Relaxed crystal structures

CuIr2S4 (Fd-3m), relaxed in PBE:
{"group": "Fd-3m", "origin": 2, "cell": {"a": 9.922}, "sites": [["Cu", "8a", 0.125, 0.125, 0.125], ["Ir", "16d", 0.5, 0.5, 0.5], ["S", "32e", 0.2606, 0.2606, 0.2606]]}

Co3S4 (Fd-3m), relaxed in PBE:
{"group": "Fd-3m", "origin": 2, "cell": {"a": 9.292}, "sites": [["Co", "8a", 0.125, 0.125, 0.125], ["Co", "16d", 0.5, 0.5, 0.5], ["S", "32e", 0.2572, 0.2572, 0.2572]]}

Co2FeS4 (Fd-3m), relaxed in PBE:
{"group": "Fd-3m", "origin": 2, "cell": {"a": 9.403}, "sites": [["Fe", "8a", 0.125, 0.125, 0.125], ["Co", "16d", 0.5, 0.5, 0.5], ["S", "32e", 0.2595, 0.2595, 0.2595]]}

Co2FeS4 (Fd-3m), no spin, relaxed in PBE:
{"group": "Fd-3m", "origin": 2, "cell": {"a": 9.293}, "sites": [["Fe", "8a", 0.125, 0.125, 0.125], ["Co", "16d", 0.5, 0.5, 0.5], ["S", "32e", 0.2562, 0.2562, 0.2562]]}

NiCo2S4 (Fd-3m), relaxed in PBE:
{"group": "Fd-3m", "origin": 2, "cell": {"a": 9.343}, "sites": [["Ni", "8a", 0.125, 0.125, 0.125], ["Co", "16d", 0.5, 0.5, 0.5], ["S", "32e", 0.2593, 0.2593, 0.2593]]}

BeCo2S4 (Fd-3m), relaxed in PBE:
{"group": "Fd-3m", "origin": 2, "cell": {"a": 9.336}, "sites": [["Be", "8a", 0.125, 0.125, 0.125], ["Co", "16d", 0.5, 0.5, 0.5], ["S", "32e", 0.259, 0.259, 0.259]]}

CoFe2S4 (Fd-3m), relaxed in PBE:
{"group": "Fd-3m", "origin": 2, "cell": {"a": 9.362}, "sites": [["Co", "8a", 0.125, 0.125, 0.125], ["Fe", "16d", 0.5, 0.5, 0.5], ["S", "32e", 0.2556, 0.2556, 0.2556]]}

Co2BS4 (Fd-3m), relaxed in PBE:
{"group": "Fd-3m", "origin": 2, "cell": {"a": 9.102}, "sites": [["B", "8a", 0.125, 0.125, 0.125], ["Co", "16d", 0.5, 0.5, 0.5], ["S", "32e", 0.2517, 0.2517, 0.2517]]}

Fe2SiS4 (Fd-3m), relaxed in PBE:
{"group": "Fd-3m", "origin": 2, "cell": {"a": 9.521}, "sites": [["Si", "8a", 0.125, 0.125, 0.125], ["Fe", "16d", 0.5, 0.5, 0.5], ["S", "32e", 0.2623, 0.2623, 0.2623]]}

CuV2S4 (Fd-3m), relaxed in PBE:
{"group": "Fd-3m", "origin": 2, "cell": {"a": 9.836}, "sites": [["Cu", "8a", 0.125, 0.125, 0.125], ["V", "16d", 0.5, 0.5, 0.5], ["S", "32e", 0.2559, 0.2559, 0.2559]]}

Mn2BS4 (Fd-3m), relaxed in PBE:
{"group": "Fd-3m", "origin": 2, "cell": {"a": 9.22}, "sites": [["B", "8a", 0.125, 0.125, 0.125], ["Mn", "16d", 0.5, 0.5, 0.5], ["S", "32e", 0.2484, 0.2484, 0.2484]]}

Co2MnS4 (Fd-3m), relaxed in PBE:
{"group": "Fd-3m", "origin": 2, "cell": {"a": 9.588}, "sites": [["Mn", "8a", 0.125, 0.125, 0.125], ["Co", "16d", 0.5, 0.5, 0.5], ["S", "32e", 0.2642, 0.2642, 0.2642]]}

Cr2BS4 (Fd-3m), relaxed in PBE:
{"group": "Fd-3m", "origin": 2, "cell": {"a": 9.361}, "sites": [["B", "8a", 0.125, 0.125, 0.125], ["Cr", "16d", 0.5, 0.5, 0.5], ["S", "32e", 0.2463, 0.2463, 0.2463]]}
